Relaxed structures from a DFT study of an N vacancy near the interface of Si3N4 on the polar faces of Al0.25Ga0.75N

They can include metastable forms and reference structures, such as a clean host or a free molecule. Learned potentials proposed many of the starting structures, and made any amorphous part.

A periodic cell (Al20Ga55H21N145Si50, charge +3), relaxed in r2SCAN:
291
Lattice="11.4786 0 0 -0.4415 11.4701 0 -0.3003 -0.2072 23.7841" pbc="T T T"
H 7.228 10.331 0.029
N 10.207 1.178 0.458
N 0.081 6.584 0.487
N 9.095 4.37 0.602
N 6.97 1.981 0.724
N 5.882 5.098 0.724
N 3.305 5.702 0.697
N 3.801 2.661 0.835
N 0.775 3.518 0.826
N 2.161 8.865 0.803
N 10.567 9.649 0.792
N 4.299 11.074 0.8
N 1.642 0.379 0.925
N 8.289 7.37 0.867
N 5.247 8.057 0.979
N 7.466 10.433 1.004
Ga 8.716 2.441 1.248
Ga 7.721 5.585 1.311
Ga 1.842 7.027 1.28
Ga 10.125 7.843 1.321
Al 9.256 10.941 1.31
Ga 6.527 0.285 1.44
Al 0.414 1.637 1.355
Ga 5.68 3.194 1.366
Ga 10.985 4.862 1.414
Al 0.842 10.151 1.402
Ga 3.349 0.844 1.488
Ga 2.596 4.026 1.488
Ga 3.909 9.348 1.538
Ga 7.008 8.651 1.568
Al 4.815 6.358 1.669
N 8.785 2.501 3.221
N 9.234 10.926 3.215
N 0.366 1.742 3.253
N 5.656 3.317 3.322
N 10.951 4.831 3.287
N 7.786 5.536 3.262
N 1.785 7.06 3.26
N 10.11 7.82 3.261
N 0.867 10.047 3.303
N 6.526 0.207 3.369
N 3.483 0.948 3.401
N 2.581 4.081 3.382
N 3.901 9.322 3.441
N 4.787 6.338 3.476
N 6.951 8.608 3.46
Ga 1.679 0.42 3.943
Ga 10.1 1.231 3.94
Ga 6.99 2.009 3.943
Ga 9.167 4.285 3.919
Ga 10.548 9.636 3.928
Ga 3.911 2.744 4.001
Ga 0.799 3.497 3.971
Al 6.092 5.034 3.989
Al 3.025 5.817 4.02
Ga -0.021 6.6 3.962
Ga 8.329 7.317 3.958
Al 2.145 8.837 3.986
Ga 7.463 10.437 3.983
Al 5.224 8.111 4.074
Ga 4.348 11.149 4.064
N 1.692 0.452 5.892
N 10.096 1.229 5.878
N 6.985 1.96 5.894
N 3.893 2.755 5.924
N 0.778 3.541 5.902
N 9.248 4.303 5.86
N 6.11 5.039 5.855
N 2.989 5.84 5.887
N -0.017 6.557 5.9
N 8.338 7.349 5.885
N 5.196 8.136 5.925
N 2.163 8.834 5.878
N 10.535 9.647 5.865
N 7.424 10.459 5.919
N 4.37 11.131 5.994
Al 6.55 0.214 6.548
Ga 8.762 2.502 6.511
Al 10.98 4.803 6.506
Ga 7.878 5.556 6.504
Ga 4.783 6.321 6.541
Al 1.715 7.098 6.519
Ga 10.113 7.869 6.521
Ga 6.992 8.646 6.519
Al 3.888 9.369 6.544
Ga 9.214 10.917 6.548
Ga 3.452 0.963 6.578
Ga 0.381 1.732 6.563
Ga 5.67 3.258 6.551
Ga 2.564 4.04 6.553
Ga 0.829 10.134 6.554
N 6.539 0.224 8.441
N 8.76 2.511 8.446
N 10.993 4.798 8.398
N 7.83 5.561 8.427
N 1.723 7.104 8.389
N 3.919 9.34 8.423
N 3.425 1.007 8.527
N 0.418 1.707 8.519
N 5.633 3.289 8.494
N 2.611 4.008 8.493
N 4.831 6.322 8.483
N 10.108 7.913 8.456
N 6.954 8.635 8.45
N 0.847 10.194 8.514
N 9.214 10.921 8.49
Ga 9.203 4.32 9.029
Ga -0.042 6.608 9.031
Ga 8.32 7.367 9.02
Al 5.227 8.104 9.032
Ga 10.09 1.242 9.11
Ga 6.986 2.004 9.102
Al 3.901 2.759 9.116
Ga 0.837 3.521 9.136
Al 6.112 5.039 9.056
Ga 3.02 5.822 9.095
Ga 2.152 8.866 9.124
Ga 7.43 10.42 9.096
Ga 4.314 11.145 9.086
Al 1.718 0.458 9.168
Ga 10.561 9.697 9.187
N 9.198 4.33 10.948
N 6.134 5.016 10.944
N -0.015 6.657 10.948
N 8.347 7.398 10.925
N 5.219 8.11 10.915
N 3.91 2.772 11.009
N 2.969 5.856 11.033
N 4.272 11.068 11.027
N 1.687 0.464 11.084
N 10.074 1.307 11.05
N 7.046 1.996 11.071
N 0.819 3.505 11.132
N 2.182 8.82 11.084
N 7.43 10.434 11.056
N 10.561 9.765 11.203
Ga 10.971 4.881 11.52
Ga 4.789 6.298 11.535
Ga 6.467 0.189 11.619
Al 8.796 2.593 11.574
Ga 5.676 3.245 11.623
Ga 7.863 5.638 11.581
Ga 10.102 7.916 11.604
Ga 6.991 8.618 11.563
Al 3.93 9.285 11.602
Ga 3.468 0.979 11.731
Al 0.357 1.712 11.653
Al 1.673 7.084 11.673
Ga 9.137 11.037 11.749
Ga 2.61 4.069 11.763
Ga 0.944 10.135 11.86
H 0.239 1.493 13.234
H 3.644 1.126 13.301
N 8.974 2.965 13.379
N 10.801 5.229 13.446
N 5.021 6.162 13.429
N 6.115 0.086 13.471
N 8.077 5.797 13.501
N 1.402 7.17 13.549
N 9.997 7.845 13.502
N 6.993 8.332 13.46
N 2.972 4.303 13.636
N 4.065 8.729 13.556
N 5.608 3.196 13.75
N 9.035 0.022 13.815
H -0.002 4.561 13.847
N 1.586 9.856 13.819
H 6.581 3.478 13.929
Si 9.158 4.592 13.919
H 4.259 9.669 13.94
Si 8.4 7.444 14.006
Si 5.499 7.665 14.029
Si -0.208 6.866 14.106
Si 4.563 4.718 14.172
H 0.476 2.647 14.253
Si 2.388 8.367 14.304
H 9.339 10.993 14.355
Si 5.696 1.435 14.496
Si 6.982 11.227 14.522
Si 8.884 1.745 14.557
N 0.583 3.389 14.962
Si 2.192 3.921 15.086
Si 0.917 10.624 15.114
N 7.323 1.442 15.203
N 1.565 0.825 15.411
N 10.691 10.671 15.537
N 9.222 4.329 15.586
N 3.421 2.775 15.701
N 5.696 7.705 15.747
N 8.466 7.888 15.725
N 10.129 1.849 15.776
N 4.752 0.613 15.871
N 4.682 4.938 15.902
N -0.381 6.811 15.868
N 6.62 10.245 15.858
Si 10.649 3.471 15.974
N 2.808 8.059 16.006
Si -0.071 0.823 16.145
Si 3.069 1.218 16.148
H 9.078 5.124 16.194
N 1.93 5.257 16.23
Si 7.04 8.627 16.3
Si 9.812 7.605 16.741
Si 4.373 7.966 16.727
Si 4.594 3.455 16.77
N 1.287 10.031 16.762
Si 5.276 10.914 16.816
H 6.707 2.434 17.032
Si 3.412 5.433 17.015
Si 0.484 5.75 16.98
Si -0.36 10.203 17.15
N 11.083 4.205 17.434
Si 2.511 9.176 17.448
N 4.237 9.613 17.383
N 5.99 2.845 17.65
H 6.763 6.168 17.693
N 2.679 1.333 17.809
N 10.312 8.918 17.805
N -0.13 0.312 17.878
N 9.399 6.454 17.939
N 4.035 6.724 17.931
N 3.533 4.019 18.023
N 7.052 8.782 18.027
N 6.762 0.175 18.139
H 8.943 2.027 18.135
H 2.045 0.63 18.163
N 0.596 6.702 18.456
Si 7.917 6.024 18.607
Si 2.805 2.71 18.793
Si 9.983 3.862 18.79
Si 7.325 10.362 18.781
N 9.605 2.171 18.902
N 8.233 4.361 18.868
Si 6.679 3.716 19.09
Si 10.332 0.667 19.248
Si 10.556 6.473 19.218
N 2.109 8.831 19.203
Si 5.824 1.126 19.291
N 8.95 10.655 19.366
Si 10.099 9.276 19.496
Si 4.24 6.226 19.6
Si 6.491 8.09 19.57
Si 1.608 7.245 19.766
N 4.062 2.184 19.901
N 1.447 2.99 19.854
N 5.398 4.797 19.87
N 10.858 4.893 19.904
N 4.507 11.242 19.956
N 2.552 5.824 20.106
N 7.498 6.82 20.098
N 4.887 7.84 20.148
N 9.91 7.737 20.185
N 6.62 9.699 20.217
N 6.484 2.467 20.283
N 2.134 0.278 20.366
Si 1.115 4.611 20.397
N -0.048 9.855 20.487
Si 1.697 10.011 20.463
Si 3.747 0.673 20.686
Si 4.74 9.593 20.745
Si 4.994 3.374 20.769
Si 1.101 1.548 20.869
N 10.949 0.931 20.957
H -0.407 10.666 20.997
Si 8.674 7.354 21.291
N 0.715 7.334 21.405
H 0.173 8.203 21.379
N 3.083 9.786 21.613
Si 7.238 10.021 21.807
N 8.357 0.211 22.055
N 0.798 4.777 22.14
N 9.535 5.963 22.196
N 8.196 8.679 22.201
N 4.074 0.898 22.346
N 4.157 3.664 22.258
N 5.504 10.04 22.328
Si 9.814 1.163 22.378
N 1.598 2.165 22.409
N 10.188 2.972 22.379
H 4.574 6.24 22.388
H 7.59 0.734 22.5
Si -0.102 6.211 22.466
Si 9.312 4.378 22.774
Si 4.026 10.761 22.846
Si 3.293 2.276 22.923
Si 0.423 3.302 22.89
Si 4.308 5.075 23.248
H 1.969 8.708 23.568
H 10.216 9.424 23.552
H 7.931 7.42 23.653
H 4.966 7.87 23.741

A periodic cell (Al20Ga55H21N145Si50, charge +2, net moment 1 μB), relaxed in r2SCAN:
291
Lattice="11.4786 0 0 -0.4415 11.4701 0 -0.3003 -0.2072 23.7841" pbc="T T T"
H 7.236 10.328 0.034
N 10.205 1.17 0.466
N 0.081 6.578 0.503
N 9.147 4.377 0.636
N 6.976 1.983 0.741
N 5.886 5.095 0.733
N 3.311 5.7 0.7
N 3.797 2.663 0.837
N 0.77 3.516 0.834
N 2.163 8.861 0.808
N 10.567 9.644 0.799
N 4.301 11.074 0.806
N 1.643 0.376 0.938
N 8.288 7.364 0.877
N 5.249 8.055 0.986
N 7.467 10.429 1.011
Ga 8.731 2.477 1.234
Al 0.41 1.642 1.349
Ga 7.751 5.558 1.304
Ga 1.832 7.016 1.272
Ga 10.136 7.824 1.31
Al 9.259 10.944 1.308
Ga 6.536 0.288 1.441
Ga 5.681 3.195 1.362
Ga 10.932 4.844 1.387
Al 0.841 10.147 1.402
Ga 3.35 0.847 1.486
Ga 2.576 4.026 1.478
Ga 3.909 9.345 1.537
Ga 7.014 8.644 1.567
Al 4.82 6.353 1.671
N 8.786 2.5 3.229
N 9.236 10.923 3.22
N 0.367 1.739 3.257
N 5.656 3.316 3.327
N 10.958 4.827 3.288
N 7.788 5.534 3.271
N 1.789 7.06 3.263
N 10.111 7.817 3.262
N 0.868 10.044 3.307
N 6.528 0.205 3.374
N 3.485 0.948 3.405
N 2.584 4.08 3.381
N 3.902 9.322 3.444
N 4.79 6.337 3.481
N 6.953 8.607 3.464
Ga 1.678 0.42 3.935
Ga 10.099 1.232 3.934
Ga 6.996 2.011 3.936
Ga 9.177 4.285 3.914
Ga 10.547 9.629 3.922
Ga 3.911 2.747 3.994
Ga 0.795 3.503 3.96
Al 6.097 5.033 3.986
Al 3.025 5.815 4.014
Ga -0.019 6.589 3.952
Ga 8.332 7.312 3.952
Al 2.146 8.832 3.982
Ga 7.466 10.435 3.98
Al 5.226 8.109 4.072
Ga 4.349 11.149 4.06
N 1.693 0.45 5.891
N 10.097 1.227 5.88
N 6.986 1.959 5.896
N 3.894 2.754 5.924
N 0.78 3.539 5.902
N 9.249 4.302 5.865
N 6.111 5.038 5.858
N 2.99 5.839 5.887
N -0.015 6.557 5.9
N 8.339 7.349 5.887
N 5.198 8.136 5.926
N 2.165 8.833 5.879
N 10.536 9.645 5.866
N 7.426 10.458 5.921
N 4.371 11.13 5.995
Al 6.551 0.214 6.543
Ga 8.764 2.502 6.506
Ga 5.671 3.256 6.545
Ga 2.564 4.038 6.547
Al 10.983 4.801 6.501
Ga 7.88 5.555 6.499
Ga 4.784 6.319 6.536
Al 1.715 7.097 6.514
Ga 10.116 7.866 6.515
Ga 6.995 8.645 6.514
Al 3.889 9.368 6.54
Ga 0.83 10.133 6.547
Ga 9.216 10.916 6.543
Ga 3.452 0.963 6.572
Ga 0.383 1.732 6.556
N 6.54 0.224 8.44
N 8.761 2.51 8.445
N 10.994 4.798 8.397
N 7.831 5.561 8.427
N 1.724 7.104 8.388
N 6.955 8.635 8.45
N 3.92 9.34 8.422
N 3.426 1.007 8.526
N 0.42 1.706 8.518
N 5.633 3.289 8.494
N 2.612 4.008 8.492
N 4.832 6.322 8.482
N 10.109 7.912 8.455
N 0.848 10.194 8.513
N 9.215 10.92 8.489
Ga 9.204 4.32 9.024
Ga -0.041 6.608 9.027
Ga 8.322 7.367 9.016
Al 5.228 8.104 9.028
Ga 10.091 1.241 9.106
Ga 6.987 2.004 9.098
Al 3.902 2.759 9.112
Ga 0.837 3.521 9.131
Al 6.113 5.038 9.052
Ga 3.021 5.822 9.091
Ga 2.153 8.866 9.121
Ga 7.431 10.42 9.092
Ga 4.315 11.145 9.082
Al 1.719 0.458 9.164
Ga 10.562 9.696 9.184
N 9.199 4.33 10.945
N 6.134 5.016 10.942
N -0.014 6.657 10.946
N 8.348 7.398 10.923
N 5.219 8.111 10.912
N 10.074 1.307 11.048
N 3.911 2.774 11.007
N 2.969 5.857 11.031
N 4.273 11.069 11.026
N 1.688 0.463 11.081
N 7.046 1.997 11.07
N 0.819 3.504 11.129
N 2.182 8.821 11.083
N 7.43 10.435 11.055
N 10.562 9.765 11.202
Ga 10.972 4.881 11.518
Ga 4.79 6.299 11.532
Ga 6.468 0.19 11.619
Al 0.357 1.712 11.649
Al 8.797 2.594 11.571
Ga 5.677 3.246 11.623
Ga 7.865 5.639 11.579
Ga 10.102 7.915 11.603
Ga 6.992 8.618 11.561
Al 3.931 9.286 11.601
Ga 3.468 0.98 11.727
Al 1.674 7.085 11.672
Ga 9.138 11.037 11.748
Ga 2.609 4.069 11.761
Ga 0.945 10.135 11.861
H 0.243 1.492 13.23
H 3.642 1.127 13.297
N 8.976 2.966 13.374
N 10.802 5.23 13.444
N 5.021 6.167 13.424
N 6.115 0.09 13.471
N 8.077 5.797 13.499
N 1.401 7.174 13.547
N 9.996 7.845 13.5
N 6.993 8.332 13.457
N 2.967 4.308 13.633
N 4.065 8.732 13.554
N 5.606 3.201 13.749
N 9.036 0.022 13.815
H -0.002 4.561 13.848
N 1.589 9.858 13.818
H 6.578 3.486 13.929
Si 9.16 4.593 13.918
H 4.258 9.671 13.94
Si 8.399 7.446 14.009
Si 5.498 7.668 14.03
Si -0.208 6.867 14.11
Si 4.556 4.726 14.17
H 0.48 2.648 14.253
Si 2.388 8.368 14.307
H 9.341 10.996 14.356
Si 5.697 1.439 14.5
Si 6.982 11.23 14.524
Si 8.888 1.747 14.555
N 0.584 3.392 14.959
Si 2.192 3.927 15.088
Si 0.922 10.627 15.117
N 7.326 1.446 15.199
N 1.57 0.828 15.411
N 10.695 10.674 15.531
N 9.222 4.328 15.583
N 3.425 2.781 15.697
N 5.695 7.712 15.746
N 8.464 7.89 15.725
N 10.133 1.85 15.769
N 4.753 0.616 15.869
N 4.666 4.953 15.894
N -0.385 6.811 15.867
N 6.62 10.249 15.859
Si 10.651 3.471 15.975
N 2.809 8.057 16.005
Si -0.068 0.824 16.147
Si 3.071 1.226 16.151
H 9.07 5.115 16.198
N 1.924 5.261 16.23
Si 7.04 8.63 16.307
Si 9.81 7.604 16.745
Si 4.373 7.967 16.73
Si 4.597 3.471 16.767
N 1.287 10.028 16.761
Si 5.273 10.917 16.821
H 6.721 2.47 17.009
Si 3.403 5.441 17.02
Si 0.478 5.75 16.988
Si -0.361 10.204 17.148
N 11.082 4.204 17.432
N 4.233 9.616 17.38
Si 2.507 9.173 17.458
N 6.004 2.888 17.619
H 6.768 6.174 17.703
N 2.678 1.342 17.81
N 10.307 8.923 17.798
N -0.128 0.314 17.873
N 9.401 6.452 17.939
N 4.035 6.728 17.933
N 3.531 4.022 18.02
N 7.048 8.786 18.03
N 6.752 0.178 18.141
H 8.937 2.029 18.136
H 2.048 0.637 18.166
N 0.598 6.707 18.455
Si 7.92 6.025 18.619
Si 2.808 2.716 18.801
Si 9.98 3.863 18.796
Si 7.323 10.364 18.786
N 9.608 2.171 18.894
N 8.235 4.36 18.858
Si 6.68 3.715 19.082
Si 10.559 6.476 19.226
N 2.11 8.828 19.207
Si 10.335 0.671 19.251
Si 5.822 1.11 19.314
N 8.948 10.661 19.354
Si 10.094 9.278 19.494
Si 4.24 6.224 19.607
Si 6.501 8.088 19.583
Si 1.602 7.24 19.783
N 4.068 2.178 19.901
N 1.453 2.994 19.858
N 5.398 4.792 19.867
N 10.861 4.894 19.899
N 4.503 11.233 19.969
N 2.556 5.825 20.109
N 7.506 6.821 20.106
N 9.905 7.745 20.175
N 4.892 7.839 20.152
N 6.621 9.702 20.221
N 6.487 2.458 20.266
N 2.133 0.278 20.367
Si 1.11 4.608 20.424
N -0.05 9.86 20.476
Si 1.693 10.009 20.467
Si 3.742 0.671 20.693
Si 5.005 3.371 20.774
Si 4.741 9.586 20.757
N 10.954 0.925 20.944
Si 1.099 1.552 20.876
H -0.408 10.679 20.979
Si 8.698 7.335 21.317
N 0.705 7.319 21.4
H 0.155 8.18 21.369
N 3.08 9.783 21.62
Si 7.25 10.026 21.811
N 8.358 0.22 22.047
N 0.786 4.773 22.149
N 9.55 5.986 22.203
N 8.203 8.685 22.199
N 4.159 3.659 22.259
N 5.504 10.041 22.333
N 4.065 0.899 22.352
Si 9.812 1.197 22.373
N 1.584 2.17 22.415
N 10.17 2.964 22.391
H 4.583 6.233 22.393
H 7.586 0.75 22.472
Si -0.155 6.192 22.471
Si 9.042 4.322 22.635
Si 3.276 2.279 22.924
Si 0.369 3.301 22.892
Si 4.026 10.763 22.852
Si 4.316 5.068 23.253
H 1.968 8.704 23.573
H 10.213 9.421 23.559
H 7.935 7.401 23.661
H 4.968 7.864 23.748

A periodic cell (Al20Ga55H21N145Si50, net moment 1 μB), relaxed in r2SCAN:
291
Lattice="11.4786 0 0 -0.4415 11.4701 0 -0.3003 -0.2072 23.7841" pbc="T T T"
H 7.23 10.361 0.025
N 10.194 1.211 0.471
N 0.062 6.595 0.51
N 9.12 4.372 0.567
N 5.885 5.119 0.737
N 3.308 5.716 0.728
N 6.973 1.997 0.762
N 3.816 2.676 0.842
N 2.153 8.868 0.804
N 10.558 9.663 0.796
N 4.298 11.085 0.781
N 0.803 3.541 0.873
N 8.286 7.376 0.871
N 1.634 0.389 0.957
N 5.246 8.074 0.985
N 7.461 10.445 1.006
Ga 8.739 2.484 1.2
Al 0.402 1.666 1.335
Ga 5.68 3.218 1.345
Ga 10.905 4.844 1.345
Ga 7.751 5.559 1.262
Ga 1.83 7.011 1.258
Ga 10.132 7.836 1.297
Al 9.252 10.978 1.283
Ga 6.523 0.299 1.421
Al 0.833 10.156 1.392
Ga 3.354 0.865 1.456
Ga 2.6 4.039 1.488
Ga 7.013 8.658 1.549
Ga 3.902 9.364 1.513
Al 4.819 6.367 1.664
N 8.782 2.507 3.223
N 9.23 10.93 3.212
N 0.362 1.747 3.257
N 5.653 3.324 3.327
N 10.945 4.832 3.267
N 7.788 5.539 3.254
N 1.784 7.062 3.265
N 10.105 7.825 3.258
N 0.861 10.045 3.304
N 6.521 0.207 3.367
N 3.483 0.952 3.393
N 2.587 4.084 3.398
N 3.895 9.326 3.432
N 4.789 6.345 3.48
N 6.949 8.613 3.455
Ga 1.675 0.426 3.91
Ga 10.092 1.24 3.92
Ga 6.994 2.017 3.912
Ga 0.788 3.513 3.94
Ga 9.171 4.289 3.898
Ga -0.026 6.589 3.933
Ga 8.327 7.313 3.933
Ga 10.538 9.635 3.908
Ga 3.911 2.748 3.986
Al 6.097 5.039 3.972
Al 3.025 5.82 4.008
Al 2.14 8.832 3.969
Ga 7.461 10.441 3.963
Ga 4.343 11.152 4.045
Al 5.222 8.116 4.057
N 1.688 0.447 5.88
N 10.092 1.223 5.874
N 6.981 1.955 5.886
N 3.89 2.75 5.922
N 0.774 3.539 5.894
N 9.244 4.3 5.859
N 6.107 5.037 5.85
N 2.987 5.838 5.886
N -0.022 6.552 5.892
N 8.333 7.345 5.877
N 5.193 8.134 5.917
N 2.159 8.829 5.873
N 10.529 9.642 5.859
N 7.421 10.454 5.912
N 4.365 11.125 5.987
Al 6.546 0.211 6.53
Ga 0.378 1.731 6.543
Ga 8.757 2.499 6.494
Ga 5.668 3.252 6.535
Ga 2.558 4.035 6.538
Al 10.976 4.797 6.493
Ga 7.876 5.551 6.491
Ga 4.78 6.316 6.528
Al 1.707 7.092 6.506
Ga 10.11 7.861 6.505
Ga 6.99 8.641 6.503
Al 3.884 9.364 6.53
Ga 0.824 10.131 6.535
Ga 9.21 10.913 6.533
Ga 3.446 0.959 6.561
N 6.535 0.212 8.43
N 8.755 2.498 8.437
N 10.987 4.786 8.392
N 7.823 5.547 8.422
N 1.716 7.092 8.383
N 10.101 7.901 8.448
N 6.948 8.621 8.442
N 3.913 9.326 8.413
N 3.419 0.997 8.518
N 0.413 1.697 8.51
N 5.627 3.279 8.487
N 2.606 3.999 8.486
N 4.825 6.309 8.477
N 0.84 10.182 8.504
N 9.21 10.908 8.482
Ga 9.198 4.306 9.021
Ga -0.05 6.595 9.025
Ga 8.314 7.353 9.014
Al 5.221 8.089 9.027
Ga 10.084 1.23 9.102
Ga 6.98 1.993 9.093
Al 3.896 2.749 9.109
Ga 0.833 3.511 9.131
Al 6.106 5.026 9.053
Ga 3.015 5.811 9.095
Ga 2.146 8.854 9.117
Ga 7.426 10.406 9.087
Ga 4.308 11.132 9.072
Al 1.711 0.446 9.156
Ga 10.554 9.683 9.183
N 9.192 4.307 10.941
N 6.125 4.995 10.943
N -0.027 6.637 10.943
N 8.339 7.373 10.919
N 5.209 8.086 10.908
N 10.067 1.289 11.044
N 3.903 2.758 11.002
N 2.959 5.84 11.037
N 7.426 10.409 11.046
N 4.264 11.048 11.009
N 1.678 0.445 11.068
N 7.04 1.978 11.061
N 0.815 3.49 11.128
N 2.174 8.801 11.075
N 10.552 9.745 11.2
Ga 10.962 4.861 11.528
Ga 6.462 0.168 11.608
Al 0.352 1.696 11.646
Al 8.789 2.573 11.577
Ga 5.668 3.222 11.638
Ga 7.858 5.613 11.586
Ga 4.781 6.273 11.555
Ga 10.089 7.895 11.611
Ga 6.981 8.592 11.565
Al 3.924 9.265 11.603
Ga 3.46 0.96 11.717
Al 1.658 7.067 11.679
Ga 2.607 4.053 11.787
Ga 9.128 11.02 11.761
Ga 0.939 10.116 11.863
H 0.244 1.477 13.223
H 3.624 1.097 13.282
N 6.108 0.04 13.445
N 8.964 2.937 13.38
N 10.788 5.2 13.448
N 5.014 6.123 13.445
N 6.976 8.285 13.45
N 8.067 5.755 13.501
N 1.37 7.16 13.548
N 9.97 7.814 13.502
N 4.052 8.702 13.54
N 5.597 3.15 13.736
N 2.974 4.285 13.652
N 9.034 -0.009 13.801
N 1.574 9.844 13.789
H 6.572 3.413 13.932
H -0.012 4.538 13.863
Si 9.151 4.558 13.939
H 4.247 9.634 13.942
Si 8.376 7.404 14.02
Si 5.48 7.633 14.044
Si -0.236 6.84 14.128
Si 4.571 4.673 14.213
H 0.489 2.642 14.272
Si 2.372 8.352 14.304
H 9.342 10.966 14.351
Si 5.661 1.372 14.496
Si 6.973 11.184 14.507
Si 8.873 1.716 14.566
N 0.583 3.392 14.969
Si 2.199 3.912 15.12
Si 0.906 10.602 15.098
N 7.306 1.393 15.171
N 1.558 0.798 15.409
N 10.672 10.649 15.489
N 9.225 4.296 15.603
N 3.403 2.758 15.71
N 8.427 7.815 15.73
N 4.697 0.507 15.795
N 10.136 1.83 15.767
N 5.667 7.678 15.751
N 6.607 10.192 15.824
N 4.725 4.87 15.939
N -0.433 6.757 15.876
Si 10.661 3.452 15.999
N 2.797 8.065 15.977
Si -0.073 0.786 16.14
Si 3.058 1.201 16.161
H 9.031 5.058 16.24
N 1.963 5.277 16.23
Si 7.018 8.585 16.32
Si 4.347 7.956 16.738
N 1.243 9.97 16.72
Si 4.583 3.384 16.843
Si 9.731 7.496 16.795
Si 5.281 10.894 16.821
H 6.505 2.134 17.019
Si 0.512 5.766 16.992
Si 3.451 5.421 17.053
Si -0.407 10.135 17.102
N -0.339 4.19 17.441
Si 2.493 9.173 17.446
N 4.216 9.607 17.367
N 5.747 2.438 17.631
N -0.133 0.252 17.839
N 2.647 1.358 17.818
H 6.759 5.797 17.822
N 10.235 8.88 17.773
N 3.993 6.757 17.942
N 3.511 4.027 18.035
N 9.304 6.336 17.996
N 7.048 8.756 18.029
N 6.81 0.146 18.094
H 2.044 0.644 18.199
H 9.004 2.096 18.172
N 0.537 6.785 18.413
Si 2.814 2.734 18.83
Si 7.849 5.777 18.809
Si 7.335 10.36 18.765
N 9.714 2.157 18.905
Si 10.172 3.867 18.871
Si 5.819 1.357 19.098
Si 10.391 0.623 19.246
Si 10.526 6.467 19.22
N 2.081 8.874 19.185
N 8.495 4.274 19.297
N 8.969 10.65 19.359
Si 10.096 9.273 19.481
Si 6.489 8.084 19.591
Si 4.179 6.341 19.688
Si 1.517 7.315 19.773
N 4.983 -0.122 19.863
N 4.116 2.29 19.891
N 1.481 3.04 19.902
N 11.024 4.943 19.924
N 5.205 5.108 20.103
N 2.469 5.928 20.103
N 4.853 7.974 20.115
N 7.474 6.816 20.16
N 9.893 7.751 20.167
N 6.657 9.713 20.209
N 2.184 0.351 20.374
N 6.473 2.5 20.396
N -0.029 9.9 20.431
Si 1.726 10.083 20.444
Si 1.216 4.682 20.474
Si 8.002 3.213 20.598
Si 3.828 0.77 20.656
Si 5.056 3.579 20.663
Si 4.778 9.708 20.674
N 10.991 0.949 20.936
Si 1.138 1.598 20.905
H -0.411 10.682 20.971
Si 8.69 7.335 21.317
N 0.674 7.397 21.436
H 0.116 8.25 21.425
N 3.109 9.846 21.578
Si 7.266 10.027 21.8
N 8.393 0.196 22.056
N 0.86 4.837 22.203
N 9.558 5.981 22.18
N 8.215 8.685 22.217
N 4.106 0.936 22.34
Si 9.806 1.281 22.29
N 4.196 3.693 22.262
N 5.526 10.1 22.299
H 7.592 0.743 22.39
N 1.635 2.204 22.446
N 10.301 3.018 22.436
Si 9.043 4.284 22.522
Si -0.16 6.216 22.465
H 4.537 6.328 22.459
Si 4.042 10.799 22.807
Si 3.344 2.327 22.905
Si 0.455 3.353 22.927
Si 4.318 5.097 23.224
H 1.951 8.706 23.566
H 10.194 9.433 23.556
H 7.942 7.429 23.654
H 4.961 7.866 23.747
